Relaxed surfaces of NaU2Hf4P7 (P63/mmc)

Miller indices refer to the conventional cell with roughly a = 3.8 Å, c = 45.7 Å. A slab's termination, or an adsorbate's site, needn't be the most stable one. Unless it was free, the lattice is the bulk crystal's, which may come from another functional.

A (0001) slab (16 Hf, 4 Na, 28 P and 8 U atoms), relaxed in r2SCAN:
56
Lattice="3.7627 0 0 0 6.5171 0 0 0 61.3826" pbc="T T F"
Na 0 6.509 8.087
P 0 2.207 9.663
P 1.881 5.392 9.666
Hf 1.881 1.097 11.012
Hf 0 4.329 11.04
P 0 0.004 12.638
P 1.881 3.253 12.643
U 0 2.171 14.41
U 1.881 5.433 14.406
P 1.881 1.086 16.145
P 0 4.345 16.141
Hf 1.881 3.26 17.579
Hf 0 6.516 17.579
P 0 2.173 19.191
P 1.881 5.431 19.191
Hf 0 0 20.803
Hf 1.881 3.258 20.803
P 1.881 1.086 22.239
P 0 4.345 22.24
U 0 2.172 23.975
U 1.881 5.431 23.975
P 0 0 25.742
P 1.881 3.258 25.742
Hf 1.881 1.086 27.359
Hf 0 4.345 27.359
P 0 2.172 28.716
P 1.881 5.431 28.716
Na 0 0 30.691
Na 1.881 3.259 30.691
P 1.881 1.086 32.667
P 0 4.345 32.667
Hf 0 2.172 34.023
Hf 1.881 5.431 34.023
P 0 0 35.64
P 1.881 3.259 35.64
U 1.881 1.086 37.408
U 0 4.345 37.408
P 0 2.172 39.143
P 1.881 5.431 39.143
Hf 0 0 40.579
Hf 1.881 3.258 40.579
P 1.881 1.085 42.192
P 0 4.344 42.191
Hf 1.881 3.26 43.804
Hf 0 6.516 43.804
P 0 2.172 45.238
P 1.881 5.43 45.241
U 1.881 1.087 46.972
U 0 4.343 46.977
P 0 0.005 48.74
P 1.881 3.254 48.745
Hf 1.881 5.447 50.342
Hf 0 2.162 50.371
P 1.881 1.052 51.719
P 0 4.384 51.716
Na 1.881 3.268 53.295

A (0001) slab (8 Hf, 2 Na, 14 P and 4 U atoms, net moment 0.2 μB), relaxed in r2SCAN with the first 22 atoms held:
28
Lattice="3.7627 0 0 -1.8813 3.2586 0 0 0 59.4111" pbc="T T F"
P 0 0 12.654
U 0 2.172 14.42
P 1.881 1.086 16.153
Hf 0 0 17.589
P 0 2.172 19.201
Hf 0 0 20.812
P 1.881 1.086 22.248
U 0 2.172 23.981
P 0 0 25.747
Hf 1.881 1.086 27.363
P 0 2.172 28.72
Na 0 0 30.691
P 1.881 1.086 32.663
Hf 0 2.172 34.019
P 0 0 35.635
U 1.881 1.086 37.402
P 0 2.172 39.135
Hf 0 0 40.571
P 1.881 1.086 42.182
Hf 0 0 43.793
P 0 2.172 45.229
U 1.881 1.086 46.962
Na 0 0 8.023
P 0 2.172 9.679
Hf 1.881 1.086 11.107
P 0 0 48.675
Hf 0 2.172 50.339
P 1.881 1.086 51.616
